Relaxed structures from a DFT study of these cases, among others:
- the etch reaction GaF3(s) + 2 CH4(g) → GaF(CH3)2(g) + 2 HF(g) of bulk GaF3 (R-3c)
- gaseous GaF(CH3)2
- the reaction Ga(CH3)* + F* + Al(CH3)3(g) → Ga(CH3)2* + AlF(CH3)2(g) at a top Ga atom (originally bonded to 5 F) on GaF3(01-12) at its fivefold site
- the reaction Ga* + 3 F* + 2 Al(CH3)3(g) → Ga vacancy + GaF(CH3)2(g) + 2 AlF(CH3)2(g) at a top Ga atom (originally bonded to 5 F) on GaF3(01-12) at its fivefold site
- a top Ga atom (originally bonded to 5 F) carrying 1 CH3 (the surface has 1 F fewer) on GaF3(01-12) at its fivefold site
- the reaction Ga* + 3 F* + 2 CH4(g) → Ga vacancy + GaF(CH3)2(g) + 2 HF(g) at a top Ga atom (originally bonded to 5 F) on GaF3(01-12) at its fivefold site
- the reaction Ga* + 3 F* → Ga vacancy + GaF3(g) at a top Ga atom (originally bonded to 5 F) on GaF3(01-12) at its fivefold site
- the reaction Ga(CH3)2* + F* → Ga vacancy + GaF(CH3)2(g) at a top Ga atom (originally bonded to 5 F) on GaF3(01-12) at its fivefold site

They can include metastable forms and reference structures, such as a clean host or a free molecule. Learned potentials proposed many of the starting structures, and made any amorphous part.

A slab (C2F142Ga48H6), relaxed in r2SCAN+rVV10 with the first 56 atoms held:
198
Lattice="14.2072 0 0 0.9766 14.1736 0 0 0 30" pbc="T T F"
F 6.819 0.623 6
F 13.922 0.623 6
F 3.511 4.167 6.001
F 10.614 4.166 6
F 7.306 7.71 6
F 14.411 7.71 6
F 3.999 11.253 6
F 11.103 11.253 6
F 2.131 0.551 7.268
F 9.235 0.551 7.268
F 4.355 1.89 7.332
F 11.459 1.89 7.331
F 5.927 4.095 7.269
F 13.031 4.095 7.268
F 1.047 5.433 7.332
F 8.151 5.433 7.331
F 2.62 7.638 7.269
F 9.723 7.638 7.268
F 4.843 8.977 7.332
F 11.947 8.977 7.331
F 6.415 11.182 7.269
F 13.519 11.181 7.269
F 1.536 12.52 7.332
F 8.639 12.52 7.331
Ga 0.254 0.226 7.605
Ga 7.357 0.226 7.605
Ga 4.05 3.77 7.606
Ga 11.153 3.77 7.605
Ga 0.742 7.313 7.606
Ga 7.846 7.313 7.605
Ga 4.538 10.857 7.606
Ga 11.642 10.857 7.605
Ga 3.792 0.278 8.02
Ga 10.896 0.278 8.02
Ga 0.484 3.821 8.02
Ga 7.588 3.821 8.02
Ga 4.28 7.365 8.02
Ga 11.384 7.365 8.02
Ga 0.973 10.908 8.02
Ga 8.076 10.908 8.02
F 7.137 2.047 8.249
F 14.241 2.047 8.249
F 2.252 3.317 8.225
F 9.355 3.317 8.225
F 3.829 5.591 8.25
F 10.933 5.591 8.249
F 6.048 6.86 8.226
F 13.151 6.86 8.225
F 7.626 9.134 8.249
F 14.729 9.134 8.25
F 2.74 10.403 8.226
F 9.844 10.403 8.225
F 4.318 12.678 8.249
F 11.421 12.678 8.249
F 6.536 13.947 8.225
F 13.639 13.947 8.225
F 11.687 3.412 9.445
F 4.576 3.45 9.47
F 1.234 7.035 9.52
F 8.317 7.02 9.505
F 5.073 10.535 9.463
F 12.17 10.536 9.455
F 1.757 14.072 9.468
F 8.857 14.07 9.464
F 3.417 0.877 9.713
F 10.523 0.867 9.716
F 7.207 4.418 9.708
F 14.316 4.402 9.71
F 3.949 7.989 9.706
F 10.99 7.969 9.698
F 7.707 11.495 9.718
F 14.787 11.562 9.685
F 9.568 4.395 10.821
F 11.933 5.761 10.84
F 13.336 7.963 10.797
F 1.547 9.364 10.779
F 2.964 11.545 10.84
F 5.77 0.89 10.859
F 12.877 0.853 10.884
F 1.002 2.222 10.886
F 8.125 2.23 10.864
F 2.478 4.411 10.862
F 4.84 5.789 10.913
F 10.056 11.513 10.861
F 5.309 12.881 10.881
F 12.393 12.864 10.89
F 6.26 7.978 10.981
F 8.604 9.317 10.961
Ga 0.479 0.448 11.22
Ga 7.573 0.465 11.212
Ga 4.275 4.014 11.225
Ga 11.381 3.997 11.177
Ga 4.755 11.102 11.204
Ga 11.861 11.079 11.205
Ga 8.075 7.537 11.307
Ga 0.934 7.596 11.357
Ga 1.206 11.068 11.407
Ga 4.03 0.479 11.479
Ga 11.126 0.461 11.484
Ga 0.723 4.023 11.476
Ga 7.83 4.005 11.463
Ga 11.65 7.543 11.454
Ga 4.492 7.57 11.477
Ga 8.311 11.107 11.485
F 9.316 0.05 11.842
F 2.226 0.053 11.847
F 10.843 2.286 11.836
F 6.023 3.576 11.825
F 13.111 3.569 11.822
F 0.413 5.811 11.846
F 2.741 7.124 11.826
F 9.844 7.053 11.759
F 11.354 9.38 11.818
F 6.497 10.7 11.841
F 13.612 10.699 11.81
F 8.012 12.941 11.836
F 3.745 2.299 11.853
F 7.527 5.811 11.859
F 4.224 9.406 11.86
F 0.956 12.902 11.857
F 10.98 4.628 12.93
F 0.084 1.042 13.021
F 7.194 1.12 12.983
F 3.921 4.633 13.014
F 0.611 8.302 12.951
F 11.484 11.702 12.998
F 4.376 11.751 12.981
F 7.736 8.075 13.12
F 1.264 3.569 13.202
F 8.384 3.659 13.219
F 12.22 7.198 13.223
F 1.795 10.774 13.188
F 8.866 10.84 13.241
F 4.561 0.14 13.251
F 11.658 0.1 13.254
F 4.954 7.262 13.319
F 10.156 8.382 13.894
F 13.866 11.707 14.349
F 9.584 1.049 14.445
F 12.002 2.401 14.418
F 6.305 4.559 14.436
F 8.75 5.999 14.43
F 6.763 11.731 14.406
F 2.461 1.009 14.451
F 4.853 2.442 14.522
F 13.376 4.566 14.452
F 1.654 5.927 14.456
F 5.432 9.544 14.515
F 9.152 13.132 14.496
Ga 11.584 4.184 14.585
Ga 4.982 11.333 14.648
Ga 0.662 0.824 14.725
Ga 7.769 0.751 14.674
Ga 4.486 4.251 14.702
Ga 12.062 11.349 14.682
Ga 8.578 7.833 14.814
F 12.366 9.541 14.771
F 1.98 13.116 14.813
Ga 1.467 11.321 14.915
Ga 1.047 4.364 14.984
Ga 11.592 7.741 14.961
Ga 4.278 0.674 15.1
Ga 11.369 0.692 15.084
Ga 8.127 4.264 15.052
Ga 5.073 7.704 15.12
Ga 8.549 11.381 15.084
F 9.96 3.717 15.33
F 11.321 5.852 15.291
F 3.299 10.884 15.298
F 6.133 0.278 15.392
F 13.248 0.344 15.449
F 7.632 2.409 15.443
F 8.137 9.549 15.383
F 10.404 10.979 15.424
F 4.799 12.986 15.446
F 0.572 2.499 15.467
F 2.871 3.812 15.473
F 4.487 5.913 15.517
F 6.837 7.379 15.527
F 11.977 13.009 15.482
F 12.986 7.529 16.1
F 10.004 7.777 16.128
F 4.094 8.361 16.382
F 0.863 10.666 16.396
H 1.684 7.649 16.542
F 3.863 1.186 16.714
F 11.021 1.265 16.694
F 0.46 4.828 16.676
F 7.793 4.82 16.67
F 8.143 11.928 16.691
Ga 13.979 6.49 17.589
C 1.356 7.564 17.578
H 11.705 5.412 17.782
H 1.169 8.565 17.966
H 2.153 7.096 18.155
C 12.467 5.717 18.5
H 12.779 4.841 19.069
H 12.011 6.434 19.183

A slab (C2F142Ga48H6), relaxed in r2SCAN+rVV10 with the first 56 atoms held:
198
Lattice="14.2072 0 0 0.9766 14.1736 0 0 0 30" pbc="T T F"
F 6.819 0.623 6
F 13.922 0.623 6
F 3.511 4.167 6.001
F 10.614 4.166 6
F 7.306 7.71 6
F 14.411 7.71 6
F 3.999 11.253 6
F 11.103 11.253 6
F 2.131 0.551 7.268
F 9.235 0.551 7.268
F 4.355 1.89 7.332
F 11.459 1.89 7.331
F 5.927 4.095 7.269
F 13.031 4.095 7.268
F 1.047 5.433 7.332
F 8.151 5.433 7.331
F 2.62 7.638 7.269
F 9.723 7.638 7.268
F 4.843 8.977 7.332
F 11.947 8.977 7.331
F 6.415 11.182 7.269
F 13.519 11.181 7.269
F 1.536 12.52 7.332
F 8.639 12.52 7.331
Ga 0.254 0.226 7.605
Ga 7.357 0.226 7.605
Ga 4.05 3.77 7.606
Ga 11.153 3.77 7.605
Ga 0.742 7.313 7.606
Ga 7.846 7.313 7.605
Ga 4.538 10.857 7.606
Ga 11.642 10.857 7.605
Ga 3.792 0.278 8.02
Ga 10.896 0.278 8.02
Ga 0.484 3.821 8.02
Ga 7.588 3.821 8.02
Ga 4.28 7.365 8.02
Ga 11.384 7.365 8.02
Ga 0.973 10.908 8.02
Ga 8.076 10.908 8.02
F 7.137 2.047 8.249
F 14.241 2.047 8.249
F 2.252 3.317 8.225
F 9.355 3.317 8.225
F 3.829 5.591 8.25
F 10.933 5.591 8.249
F 6.048 6.86 8.226
F 13.151 6.86 8.225
F 7.626 9.134 8.249
F 14.729 9.134 8.25
F 2.74 10.403 8.226
F 9.844 10.403 8.225
F 4.318 12.678 8.249
F 11.421 12.678 8.249
F 6.536 13.947 8.225
F 13.639 13.947 8.225
F 4.58 3.445 9.467
F 11.675 3.433 9.459
F 1.227 7.033 9.516
F 8.349 6.991 9.476
F 5.079 10.531 9.461
F 12.16 10.535 9.464
F 1.759 14.074 9.467
F 8.859 14.072 9.467
F 3.424 0.875 9.714
F 10.528 0.871 9.716
F 7.218 4.421 9.712
F 14.315 4.398 9.711
F 3.929 7.999 9.695
F 10.977 7.958 9.708
F 7.71 11.504 9.716
F 14.791 11.561 9.685
F 13.325 7.979 10.794
F 1.552 9.363 10.769
F 2.975 11.54 10.842
F 5.78 0.881 10.864
F 12.884 0.862 10.886
F 1.005 2.222 10.888
F 8.128 2.233 10.876
F 2.477 4.407 10.862
F 9.568 4.417 10.852
F 4.836 5.782 10.893
F 11.901 5.781 10.869
F 6.253 7.96 10.919
F 8.595 9.322 10.899
F 10.057 11.517 10.869
F 5.319 12.873 10.875
F 12.401 12.872 10.885
Ga 0.485 0.448 11.224
Ga 7.582 0.461 11.218
Ga 4.273 4.006 11.22
Ga 11.381 4.006 11.205
Ga 8.072 7.541 11.233
Ga 4.763 11.097 11.203
Ga 11.866 11.088 11.216
Ga 0.925 7.597 11.347
Ga 4.482 7.561 11.449
Ga 1.212 11.064 11.407
Ga 4.037 0.47 11.478
Ga 11.135 0.469 11.486
Ga 0.722 4.023 11.481
Ga 7.832 4.008 11.474
Ga 11.646 7.567 11.475
Ga 8.319 11.102 11.483
F 2.234 0.045 11.843
F 9.325 0.048 11.839
F 10.838 2.293 11.838
F 6.027 3.583 11.822
F 13.111 3.577 11.83
F 0.404 5.815 11.839
F 2.735 7.117 11.807
F 9.82 7.144 11.838
F 6.508 10.69 11.84
F 13.618 10.691 11.808
F 0.963 12.9 11.85
F 3.754 2.29 11.85
F 7.542 5.833 11.856
F 4.24 9.395 11.853
F 11.32 9.397 11.851
F 8.025 12.929 11.851
F 0.619 8.309 12.938
F 0.1 1.032 13.026
F 7.206 1.102 12.992
F 3.93 4.617 13.004
F 10.995 4.637 12.968
F 7.678 8.159 13.027
F 4.409 11.737 12.985
F 11.511 11.731 12.993
F 4.573 0.118 13.244
F 1.243 3.559 13.205
F 8.376 3.67 13.236
F 12.208 7.243 13.229
F 1.822 10.777 13.179
F 8.863 10.755 13.241
F 11.672 0.137 13.257
F 4.943 7.233 13.283
F 13.927 11.823 14.303
F 2.48 1.012 14.445
F 6.289 4.54 14.437
F 1.772 5.876 14.388
F 10.15 8.172 14.355
F 9.583 1.024 14.45
F 4.881 2.411 14.501
F 11.963 2.449 14.474
F 13.385 4.576 14.531
F 8.67 5.996 14.488
F 5.396 9.505 14.503
F 6.802 11.632 14.481
F 9.164 13.075 14.476
F 12.6 9.574 14.581
Ga 7.781 0.694 14.676
Ga 0.678 0.838 14.735
Ga 4.476 4.215 14.694
Ga 11.577 4.253 14.652
Ga 8.395 7.804 14.67
Ga 4.999 11.309 14.656
Ga 12.147 11.343 14.661
Ga 1.481 11.341 14.903
F 2.011 13.136 14.855
Ga 1.074 4.379 14.992
Ga 4.292 0.658 15.092
Ga 11.377 0.701 15.095
Ga 8.091 4.209 15.085
Ga 4.943 7.676 15.083
Ga 11.963 7.771 15.078
Ga 8.63 11.307 15.096
F 11.304 5.927 15.341
F 3.307 10.895 15.304
F 10.485 10.897 15.347
F 6.146 0.227 15.386
F 13.253 0.367 15.449
F 7.628 2.361 15.447
F 9.935 3.764 15.366
F 4.829 12.97 15.435
F 0.585 2.507 15.478
F 2.889 3.746 15.467
F 4.453 5.885 15.507
F 6.728 7.371 15.471
F 8.19 9.452 15.461
F 11.992 12.997 15.466
F 13.607 7.173 15.644
F 3.947 8.357 16.311
F 0.825 10.626 16.332
F 3.893 1.168 16.71
F 10.994 1.232 16.709
F 7.716 4.782 16.688
F 0.644 4.863 16.708
F 11.377 8.308 16.65
F 8.274 11.861 16.708
H 1.944 7.773 17.031
Ga 14.032 6.538 17.5
H 11.692 5.487 17.623
C 1.328 7.651 17.918
H 0.991 8.635 18.243
C 12.471 5.761 18.33
H 1.933 7.206 18.709
H 12.774 4.873 18.887
H 12.041 6.481 19.027

A slab (C2F142Ga48H6), relaxed in r2SCAN+rVV10 with the first 56 atoms held:
198
Lattice="14.2072 0 0 0.9766 14.1736 0 0 0 30" pbc="T T F"
F 6.819 0.623 6
F 13.922 0.623 6
F 3.511 4.167 6.001
F 10.614 4.166 6
F 7.306 7.71 6
F 14.411 7.71 6
F 3.999 11.253 6
F 11.103 11.253 6
F 2.131 0.551 7.268
F 9.235 0.551 7.268
F 4.355 1.89 7.332
F 11.459 1.89 7.331
F 5.927 4.095 7.269
F 13.031 4.095 7.268
F 1.047 5.433 7.332
F 8.151 5.433 7.331
F 2.62 7.638 7.269
F 9.723 7.638 7.268
F 4.843 8.977 7.332
F 11.947 8.977 7.331
F 6.415 11.182 7.269
F 13.519 11.181 7.269
F 1.536 12.52 7.332
F 8.639 12.52 7.331
Ga 0.254 0.226 7.605
Ga 7.357 0.226 7.605
Ga 4.05 3.77 7.606
Ga 11.153 3.77 7.605
Ga 0.742 7.313 7.606
Ga 7.846 7.313 7.605
Ga 4.538 10.857 7.606
Ga 11.642 10.857 7.605
Ga 3.792 0.278 8.02
Ga 10.896 0.278 8.02
Ga 0.484 3.821 8.02
Ga 7.588 3.821 8.02
Ga 4.28 7.365 8.02
Ga 11.384 7.365 8.02
Ga 0.973 10.908 8.02
Ga 8.076 10.908 8.02
F 7.137 2.047 8.249
F 14.241 2.047 8.249
F 2.252 3.317 8.225
F 9.355 3.317 8.225
F 3.829 5.591 8.25
F 10.933 5.591 8.249
F 6.048 6.86 8.226
F 13.151 6.86 8.225
F 7.626 9.134 8.249
F 14.729 9.134 8.25
F 2.74 10.403 8.226
F 9.844 10.403 8.225
F 4.318 12.678 8.249
F 11.421 12.678 8.249
F 6.536 13.947 8.225
F 13.639 13.947 8.225
F 1.3 6.936 9.425
F 4.573 3.464 9.468
F 11.685 3.466 9.463
F 8.372 7.006 9.471
F 5.035 10.524 9.469
F 12.161 10.531 9.456
F 1.705 14.095 9.505
F 8.859 14.083 9.459
F 3.43 0.882 9.706
F 10.545 0.903 9.704
F 7.223 4.438 9.706
F 14.329 4.449 9.708
F 3.882 7.932 9.73
F 11.08 7.979 9.718
F 14.816 11.418 9.736
F 7.677 11.51 9.701
F 5.772 0.896 10.837
F 2.466 4.453 10.847
F 10.028 11.518 10.802
F 12.393 12.887 10.847
F 12.886 0.908 10.939
F 1.013 2.217 10.861
F 8.125 2.261 10.853
F 9.577 4.463 10.852
F 4.788 5.798 10.899
F 11.943 5.81 10.87
F 6.253 7.974 10.897
F 8.599 9.336 10.86
F 2.91 11.444 10.906
F 5.298 12.858 10.85
Ga 1.014 7.44 11.147
F 13.443 7.967 11.054
F 1.449 9.235 11.057
Ga 7.569 0.484 11.211
Ga 4.27 4.004 11.232
Ga 11.374 4.028 11.216
Ga 8.064 7.565 11.231
Ga 4.744 11.098 11.225
Ga 11.826 11.123 11.195
Ga 0.475 0.453 11.327
Ga 0.732 3.974 11.448
Ga 4.035 0.463 11.479
Ga 11.128 0.49 11.478
Ga 7.834 4.026 11.474
Ga 4.512 7.562 11.514
Ga 11.616 7.568 11.498
Ga 1.168 11.079 11.542
Ga 8.296 11.115 11.468
F 9.315 0.064 11.799
F 3.728 2.3 11.821
F 10.826 2.33 11.829
F 6.026 3.607 11.821
F 13.129 3.611 11.81
F 7.529 5.856 11.835
F 9.821 7.142 11.829
F 4.212 9.381 11.841
F 11.309 9.394 11.822
F 6.494 10.674 11.82
F 13.555 10.666 11.817
F 8.01 12.943 11.823
F 15.076 12.894 11.828
F 3.222 14.166 11.793
F 0.448 5.838 11.883
F 2.672 7.155 11.912
F 11.391 11.767 12.933
F 7.222 1.137 12.97
F 3.918 4.644 13
F 11.038 4.698 12.979
F 7.781 8.21 13.005
F 4.383 11.735 12.983
F 0.232 1.033 13.115
F 1.341 3.578 13.145
F 4.621 0.125 13.204
F 11.613 0.135 13.223
F 8.394 3.692 13.22
F 12.147 7.242 13.247
F 8.849 10.778 13.213
F 4.978 7.233 13.279
F 1.63 10.596 13.292
F 2.024 12.984 14.208
F 2.557 1.085 14.348
F 13.776 11.819 14.258
F 9.579 1.062 14.445
F 4.922 2.467 14.397
F 11.963 2.48 14.442
F 6.314 4.61 14.448
F 13.457 4.559 14.367
F 1.692 5.849 14.358
F 8.7 6.006 14.413
F 12.454 9.607 14.445
F 6.766 11.651 14.433
F 9.138 13.098 14.441
F 5.3 9.542 14.479
Ga 12.034 11.412 14.61
Ga 7.783 0.732 14.67
Ga 4.52 4.238 14.688
Ga 11.642 4.275 14.657
Ga 8.322 7.792 14.713
F 10.162 8.071 14.743
Ga 4.963 11.36 14.684
F 2.875 8.018 14.791
Ga 0.805 0.613 14.937
Ga 1.048 4.14 14.949
F 14.02 7.549 14.997
Ga 1.439 11.454 15.034
Ga 4.271 0.725 15.074
Ga 11.39 0.713 15.085
Ga 8.118 4.261 15.077
Ga 4.735 7.8 15.149
Ga 12.091 7.802 15.093
Ga 8.566 11.342 15.075
F 13.177 0.228 15.281
F 6.642 7.344 15.311
F 10.418 10.895 15.339
F 6.151 0.278 15.352
F 0.506 2.45 15.437
F 7.652 2.423 15.425
F 2.876 3.748 15.393
F 9.988 3.882 15.363
F 8.126 9.487 15.415
F 3.334 10.933 15.386
F 4.844 13.047 15.421
F 4.34 5.891 15.502
F 11.649 5.934 15.471
F 11.846 13.039 15.458
Ga 1.446 7.017 15.828
F 0.738 5.121 16.458
F 2.26 14.127 16.495
F 11.018 1.31 16.681
F 4.067 1.396 16.665
F 7.8 4.879 16.674
H 14.293 10.075 16.674
C 14.914 10.97 16.741
F 8.226 11.911 16.683
F 4.65 8.332 16.811
F 12.074 8.306 16.761
H 14.306 11.816 17.068
H 1.508 10.814 17.458
C 1.733 7.629 17.622
H 2.322 8.54 17.621
H 0.757 7.776 18.083
H 2.276 6.851 18.156

A slab (C2F142Ga48H6), relaxed in r2SCAN+rVV10 with the first 56 atoms held:
198
Lattice="14.2072 0 0 0.9766 14.1736 0 0 0 30" pbc="T T F"
F 6.819 0.623 6
F 13.922 0.623 6
F 3.511 4.167 6.001
F 10.614 4.166 6
F 7.306 7.71 6
F 14.411 7.71 6
F 3.999 11.253 6
F 11.103 11.253 6
F 2.131 0.551 7.268
F 9.235 0.551 7.268
F 4.355 1.89 7.332
F 11.459 1.89 7.331
F 5.927 4.095 7.269
F 13.031 4.095 7.268
F 1.047 5.433 7.332
F 8.151 5.433 7.331
F 2.62 7.638 7.269
F 9.723 7.638 7.268
F 4.843 8.977 7.332
F 11.947 8.977 7.331
F 6.415 11.182 7.269
F 13.519 11.181 7.269
F 1.536 12.52 7.332
F 8.639 12.52 7.331
Ga 0.254 0.226 7.605
Ga 7.357 0.226 7.605
Ga 4.05 3.77 7.606
Ga 11.153 3.77 7.605
Ga 0.742 7.313 7.606
Ga 7.846 7.313 7.605
Ga 4.538 10.857 7.606
Ga 11.642 10.857 7.605
Ga 3.792 0.278 8.02
Ga 10.896 0.278 8.02
Ga 0.484 3.821 8.02
Ga 7.588 3.821 8.02
Ga 4.28 7.365 8.02
Ga 11.384 7.365 8.02
Ga 0.973 10.908 8.02
Ga 8.076 10.908 8.02
F 7.137 2.047 8.249
F 14.241 2.047 8.249
F 2.252 3.317 8.225
F 9.355 3.317 8.225
F 3.829 5.591 8.25
F 10.933 5.591 8.249
F 6.048 6.86 8.226
F 13.151 6.86 8.225
F 7.626 9.134 8.249
F 14.729 9.134 8.25
F 2.74 10.403 8.226
F 9.844 10.403 8.225
F 4.318 12.678 8.249
F 11.421 12.678 8.249
F 6.536 13.947 8.225
F 13.639 13.947 8.225
F 1.29 6.943 9.445
F 11.701 3.447 9.455
F 4.556 3.467 9.472
F 8.318 7.018 9.483
F 5.053 10.516 9.46
F 12.145 10.569 9.497
F 1.729 14.119 9.483
F 8.852 14.071 9.456
F 3.432 0.907 9.697
F 10.526 0.884 9.703
F 7.195 4.418 9.7
F 14.328 4.455 9.715
F 3.849 7.95 9.717
F 11.097 7.956 9.718
F 14.833 11.421 9.731
F 7.721 11.491 9.716
F 5.764 0.904 10.839
F 8.109 2.237 10.843
F 9.562 4.421 10.818
F 5.306 12.879 10.831
F 12.875 0.94 10.902
F 1.017 2.267 10.896
F 2.45 4.463 10.885
F 4.758 5.81 10.912
F 11.961 5.773 10.858
F 6.222 7.968 10.89
F 8.594 9.3 10.948
F 2.944 11.488 10.874
F 10.07 11.525 10.912
F 12.389 12.866 10.887
F 1.488 9.256 11.03
F 13.432 7.965 11.063
Ga 7.564 0.463 11.208
Ga 4.26 4.005 11.229
Ga 11.362 4.009 11.197
Ga 0.997 7.487 11.162
Ga 4.766 11.112 11.2
Ga 0.458 0.484 11.279
Ga 8.033 7.536 11.285
Ga 11.867 11.096 11.312
Ga 4.033 0.475 11.465
Ga 11.122 0.467 11.465
Ga 0.709 4.02 11.473
Ga 7.826 4 11.46
Ga 11.594 7.526 11.515
Ga 4.486 7.588 11.474
Ga 1.209 11.111 11.536
Ga 8.324 11.104 11.49
F 9.794 7.006 11.7
F 15.025 12.935 11.728
F 2.232 0.043 11.762
F 9.304 0.058 11.811
F 3.712 2.308 11.841
F 10.823 2.309 11.802
F 6.003 3.585 11.811
F 7.473 5.807 11.816
F 4.218 9.397 11.849
F 11.314 9.351 11.784
F 13.629 10.632 11.841
F 6.504 10.666 11.802
F 7.988 12.938 11.819
F 13.128 3.632 11.859
F 0.466 5.872 11.929
F 2.666 7.183 11.938
F 7.189 1.118 12.966
F 3.894 4.647 13.004
F 11.001 4.635 12.957
F 4.437 11.746 12.956
F 0.223 1.134 13.067
F 7.59 8.048 13.074
F 11.632 11.647 13.116
F 4.581 0.132 13.212
F 11.635 0.101 13.191
F 8.39 3.648 13.198
F 12.146 7.12 13.241
F 1.758 10.674 13.25
F 8.899 10.805 13.214
F 1.279 3.764 13.259
F 4.895 7.259 13.293
F 9.986 8.275 13.825
F 2.113 13.046 13.807
H 14.492 8.902 14.015
F 11.9 2.398 14.339
F 6.306 4.598 14.349
F 12.191 9.408 14.313
F 6.822 11.729 14.31
F 9.57 1.072 14.417
F 4.935 2.427 14.422
F 8.645 5.974 14.373
F 14.004 11.758 14.443
F 2.526 1.008 14.457
F 9.168 13.114 14.468
Ga 11.54 4.163 14.643
F 5.415 9.533 14.57
Ga 5.072 11.37 14.632
Ga 7.784 0.73 14.655
Ga 4.538 4.205 14.663
F 13.384 4.388 14.682
H 14.497 7.267 14.733
Ga 0.771 0.483 14.785
Ga 8.41 7.803 14.785
C 0.65 8.292 14.842
H 1.741 8.28 14.843
Ga 12.197 11.221 14.91
Ga 11.353 0.639 15.043
Ga 8.092 4.253 15.046
Ga 11.393 7.783 14.974
Ga 1.626 11.692 15.003
Ga 4.316 0.691 15.091
Ga 1.008 3.968 15.106
Ga 4.954 7.711 15.107
Ga 8.607 11.351 15.069
F 13.189 0.254 15.218
F 2.896 3.692 15.336
F 11.375 5.863 15.301
F 8.03 9.542 15.311
F 3.402 11.002 15.269
F 6.16 0.263 15.375
F 7.603 2.41 15.403
F 9.909 3.756 15.383
F 10.386 10.872 15.409
F 4.896 13.025 15.444
F 11.889 13.009 15.418
F 4.406 5.87 15.454
F 6.693 7.355 15.537
F 0.601 2.25 15.593
F 1.086 5.383 16.097
F 9.756 7.694 16.091
F 1.97 13.318 16.109
F 3.723 8.289 16.166
F 12.433 7.887 16.418
F 1.235 10.695 16.425
F 12.885 10.521 16.461
F 11.074 1.315 16.63
F 7.665 4.829 16.635
Ga 14.252 8.97 16.588
F 8.08 11.904 16.64
F 3.979 1.323 16.681
C 14.471 8.734 18.484
H 1.108 8.075 18.687
H 13.57 8.297 18.912
H 14.66 9.701 18.948
